Relaxed surfaces of Ga3Yb (P63/mmc)

Miller indices refer to the conventional cell with roughly a = 6.2 Å, c = 4.6 Å. A slab's termination, or an adsorbate's site, needn't be the most stable one. Unless it was free, the lattice is the bulk crystal's, which may come from another functional.

A (10-11) slab (24 Ga and 8 Yb atoms), relaxed in r2SCAN:
32
Lattice="6.2713 0 0 3.1357 7.0206 0 0 0 28.3097" pbc="T T F"
Ga 4.558 6.801 7.778
Ga 7.985 6.801 7.778
Ga 6.271 1.823 8.608
Yb 3.136 1.99 8.782
Ga 3.136 4.962 9.045
Yb 6.271 4.731 9.266
Ga 4.537 6.924 10.428
Ga 8.006 6.924 10.428
Ga 1.334 2.579 11.061
Ga 4.937 2.579 11.061
Yb 3.136 4.746 12.133
Ga 6.271 4.746 12.275
Ga 6.271 0.71 12.609
Yb 3.136 0.697 12.742
Ga 1.375 2.872 13.816
Ga 4.897 2.872 13.816
Ga 4.897 5.586 14.493
Ga 7.646 5.586 14.493
Yb 6.271 0.739 15.568
Ga 3.136 0.727 15.701
Ga 6.271 3.712 16.034
Yb 3.136 3.711 16.177
Ga 4.937 5.879 17.249
Ga 7.605 5.879 17.249
Ga 1.734 1.534 17.882
Ga 4.537 1.534 17.882
Yb 6.271 3.727 19.044
Ga 3.136 3.495 19.265
Yb 3.136 6.468 19.528
Ga 6.271 6.634 19.702
Ga 1.714 1.657 20.532
Ga 4.558 1.657 20.532

A (30-31) slab (42 Ga and 14 Yb atoms), relaxed in r2SCAN:
56
Lattice="6.2713 0 0 3.1357 14.4092 0 0 0 26.4993" pbc="T T F"
Ga 3.136 0.559 7.571
Yb 6.271 0.171 7.784
Ga 1.61 2.676 7.993
Ga 4.661 2.676 7.993
Ga 3.136 11.655 8.487
Yb 6.271 12.048 8.607
Ga 4.604 9.479 8.729
Ga 7.938 9.479 8.729
Ga 3.136 4.657 9.009
Ga 1.789 6.968 9.411
Ga 4.482 6.968 9.411
Yb 6.271 4.604 9.526
Ga 6.271 1.728 10.408
Ga 4.493 13.672 10.366
Ga 8.049 13.672 10.366
Yb 3.136 1.726 10.491
Ga 4.508 10.989 11
Ga 8.035 10.989 11
Ga 3.136 8.605 11.138
Yb 6.271 8.582 11.217
Ga 1.356 3.433 12.079
Ga 4.915 3.433 12.079
Yb 3.136 5.805 12.081
Ga 6.271 5.83 12.2
Ga 3.136 12.701 12.639
Ga 1.391 0.683 12.707
Ga 4.881 0.683 12.707
Yb 6.271 12.667 12.751
Yb 3.136 9.984 13.748
Ga 4.881 7.558 13.792
Ga 7.662 7.558 13.792
Ga 6.271 9.95 13.861
Ga 6.271 2.411 14.299
Yb 3.136 2.436 14.418
Ga 1.356 4.808 14.42
Ga 4.915 4.808 14.42
Yb 3.136 14.068 15.282
Ga 6.271 14.046 15.361
Ga 4.899 11.662 15.499
Ga 7.643 11.662 15.499
Yb 3.136 6.516 16.008
Ga 6.271 6.514 16.091
Ga 4.914 8.979 16.133
Ga 7.629 8.979 16.133
Yb 6.271 3.637 16.973
Ga 1.789 1.274 17.088
Ga 4.482 1.274 17.088
Ga 3.136 3.584 17.49
Ga 4.803 13.172 17.77
Ga 7.74 13.172 17.77
Yb 3.136 10.602 17.893
Ga 6.271 10.995 18.013
Ga 1.61 5.566 18.506
Ga 4.661 5.566 18.506
Yb 6.271 8.071 18.716
Ga 3.136 7.682 18.928

A (0001) slab (18 Ga and 6 Yb atoms), relaxed in r2SCAN:
24
Lattice="6.2713 0 0 -3.1357 5.4311 0 0 0 26.362" pbc="T T F"
Ga 1.383 0.799 7.685
Ga 4.888 0.799 7.685
Ga 3.136 3.834 7.685
Yb 0 3.621 7.762
Ga 0 1.625 9.922
Yb 3.136 1.81 9.868
Ga -1.728 4.619 9.922
Ga 1.728 4.619 9.922
Ga 1.422 0.821 12.08
Ga 4.849 0.821 12.08
Yb 0 3.621 12.104
Ga 3.136 3.789 12.08
Ga 0 1.642 14.282
Yb 3.136 1.81 14.258
Ga -1.713 4.61 14.282
Ga 1.713 4.61 14.282
Ga 1.407 0.812 16.44
Ga 4.864 0.812 16.44
Ga 3.136 3.806 16.44
Yb 0 3.621 16.494
Yb 3.136 1.81 18.6
Ga 0 1.598 18.677
Ga -1.752 4.632 18.677
Ga 1.752 4.632 18.677

A (10-12) slab (36 Ga and 12 Yb atoms), relaxed in r2SCAN:
48
Lattice="6.2713 0 0 0 11.738 0 0 0 26.9046" pbc="T T F"
Ga 0 0.228 7.752
Yb 3.136 0.546 7.907
Ga 1.769 5.538 8.156
Ga 4.502 5.538 8.156
Ga 1.365 9.818 8.726
Ga 4.906 9.818 8.726
Ga 3.136 3.401 8.804
Yb 0 3.006 8.953
Ga 3.136 7.593 9.134
Yb 0 7.258 9.743
Ga 1.346 0.351 10.19
Ga 4.925 0.351 10.19
Ga 1.686 4.774 10.7
Ga 4.585 4.774 10.7
Ga 0 9.849 11.109
Yb 3.136 9.692 11.189
Yb 3.136 2.151 11.669
Ga 0 2.057 11.804
Ga 1.807 7.072 12.077
Ga 4.465 7.072 12.077
Ga 1.437 11.415 12.806
Ga 4.834 11.415 12.806
Ga 3.136 4.813 12.964
Yb 0 4.702 13.112
Yb 0 8.722 13.792
Ga 3.136 8.611 13.94
Ga 1.437 2.01 14.099
Ga 4.834 2.01 14.099
Ga 1.807 6.352 14.827
Ga 4.465 6.352 14.827
Ga 0 11.367 15.101
Yb 3.136 11.274 15.236
Yb 3.136 3.732 15.715
Ga 0 3.575 15.795
Ga 1.686 8.651 16.204
Ga 4.585 8.651 16.204
Ga 1.346 1.335 16.714
Ga 4.925 1.335 16.714
Yb 0 6.166 17.162
Ga 3.136 5.831 17.77
Yb 0 10.419 17.951
Ga 3.136 10.023 18.1
Ga 1.365 3.606 18.178
Ga 4.906 3.606 18.178
Ga 1.769 7.887 18.748
Ga 4.502 7.887 18.748
Yb 3.136 1.14 18.997
Ga 0 1.459 19.152

A (20-21) slab (30 Ga and 10 Yb atoms), relaxed in r2SCAN with the first 8 atoms held:
40
Lattice="6.2713 0 0 3.1357 10.4243 0 0 0 25.2293" pbc="T T F"
Ga 3.136 8.633 12.256
Yb 6.271 8.532 12.421
Ga 1.4 3.269 12.504
Ga 4.872 3.269 12.504
Ga 1.4 0.528 12.725
Ga 4.872 0.528 12.725
Yb 3.136 5.69 12.808
Ga 6.271 5.589 12.974
Ga 3.136 1.307 7.383
Yb 6.271 0.886 7.808
Ga 4.624 6.031 7.866
Ga 7.918 6.031 7.866
Ga 1.747 3.402 8.048
Ga 4.525 3.402 8.048
Ga 3.136 8.252 8.019
Yb 6.271 8.636 8.151
Ga 3.136 4.776 10.006
Yb 6.271 4.724 10.141
Ga 4.498 9.866 10.186
Ga 8.045 9.866 10.186
Ga 4.517 7.156 10.367
Ga 8.025 7.156 10.367
Yb 3.136 1.837 10.549
Ga 6.271 1.823 10.649
Ga 6.271 1.974 14.58
Yb 3.136 1.961 14.68
Ga 4.89 7.065 14.862
Ga 7.653 7.065 14.862
Ga 1.362 4.355 15.043
Ga 4.909 4.355 15.043
Yb 3.136 9.498 15.088
Ga 6.271 9.446 15.223
Yb 3.136 5.586 17.078
Ga 1.747 0.396 17.181
Ga 4.525 0.396 17.181
Ga 6.271 5.969 17.211
Yb 6.271 2.911 17.421
Ga 4.783 8.191 17.364
Ga 7.76 8.191 17.364
Ga 3.136 2.491 17.846

A (30-31) slab (42 Ga and 14 Yb atoms), relaxed in r2SCAN with the first 24 atoms held:
56
Lattice="6.2713 0 0 3.1357 14.4092 0 0 0 26.1396" pbc="T T F"
Yb 3.136 5.833 10.974
Ga 1.4 3.395 11.064
Ga 4.872 3.395 11.064
Ga 6.271 5.76 11.154
Ga 3.136 12.77 11.632
Ga 1.4 0.726 11.722
Ga 4.872 0.726 11.722
Yb 6.271 12.697 11.812
Ga 4.872 7.516 12.74
Ga 7.671 7.516 12.74
Yb 3.136 9.954 12.651
Ga 6.271 9.881 12.83
Ga 6.271 2.481 13.309
Ga 1.4 4.846 13.399
Ga 4.872 4.846 13.399
Yb 3.136 2.408 13.489
Yb 3.136 14.075 14.327
Ga 4.872 11.637 14.417
Ga 7.671 11.637 14.417
Ga 6.271 14.001 14.507
Ga 6.271 6.602 14.986
Ga 4.872 8.967 15.076
Ga 7.671 8.967 15.076
Yb 3.136 6.529 15.166
Ga 3.136 11.879 7.638
Ga 4.521 9.492 7.711
Ga 8.021 9.492 7.711
Yb 6.271 11.908 7.716
Ga 3.136 4.761 7.989
Ga 1.761 6.954 8.29
Ga 4.51 6.954 8.29
Yb 6.271 4.467 8.482
Ga 6.271 1.567 9.325
Yb 3.136 1.828 9.252
Ga 4.525 13.695 9.307
Ga 8.018 13.695 9.307
Ga 3.136 8.633 10.028
Yb 6.271 8.569 10.15
Ga 4.523 11.018 10.055
Ga 8.02 11.018 10.055
Yb 6.271 3.793 15.99
Ga 1.749 1.344 16.085
Ga 4.523 1.344 16.085
Ga 3.136 3.729 16.111
Ga 6.271 10.795 16.814
Ga 4.882 13.077 16.833
Ga 7.661 13.077 16.833
Yb 3.136 10.534 16.887
Yb 6.271 7.895 17.657
Ga 1.761 5.409 17.849
Ga 4.51 5.409 17.849
Ga 3.136 7.602 18.151
Yb 6.271 0.454 18.423
Ga 1.75 2.87 18.429
Ga 4.521 2.87 18.429
Ga 3.136 0.483 18.502

A (11-22) slab (36 Ga and 12 Yb atoms), relaxed in r2SCAN with the first 20 atoms held:
48
Lattice="7.6891 0 0 0 10.8623 0 0 0 25.931" pbc="T T F"
Ga 4.633 6.239 11.054
Ga 0.789 10.054 11.054
Ga 4.359 0.808 11.249
Ga 0.515 4.623 11.249
Yb 7.062 1.81 12.058
Yb 3.218 3.621 12.058
Ga 7.062 7.047 12.058
Ga 3.218 9.246 12.058
Ga 2.076 0.808 12.868
Ga 5.92 4.623 12.868
Ga 1.802 6.239 13.063
Ga 5.646 10.054 13.063
Ga 4.505 1.616 13.873
Ga 0.66 3.815 13.873
Yb 4.505 7.242 13.873
Yb 0.66 9.052 13.873
Ga 7.208 6.239 14.682
Ga 3.363 10.054 14.682
Ga 6.933 0.808 14.877
Ga 3.089 4.623 14.877
Ga 1.921 0.75 7.787
Ga 5.766 4.681 7.787
Yb 4.598 1.861 8.511
Yb 0.753 3.57 8.511
Ga 4.585 7.088 8.572
Ga 0.74 9.205 8.572
Ga 7.12 6.581 9.01
Ga 3.275 9.713 9.01
Ga 7.317 0.667 9.12
Ga 3.472 4.764 9.12
Ga 1.97 1.592 10.327
Ga 5.815 3.839 10.327
Yb 1.974 7.184 10.326
Yb 5.818 9.109 10.326
Yb 1.904 1.753 15.605
Yb 5.748 3.678 15.605
Ga 1.907 7.023 15.604
Ga 5.752 9.27 15.604
Ga 4.25 6.098 16.811
Ga 0.406 10.195 16.811
Ga 4.447 1.15 16.921
Ga 0.602 4.282 16.921
Ga 6.982 1.657 17.359
Ga 3.138 3.774 17.359
Yb 6.969 7.292 17.421
Yb 3.124 9.001 17.421
Ga 1.957 6.182 18.144
Ga 5.801 10.112 18.144
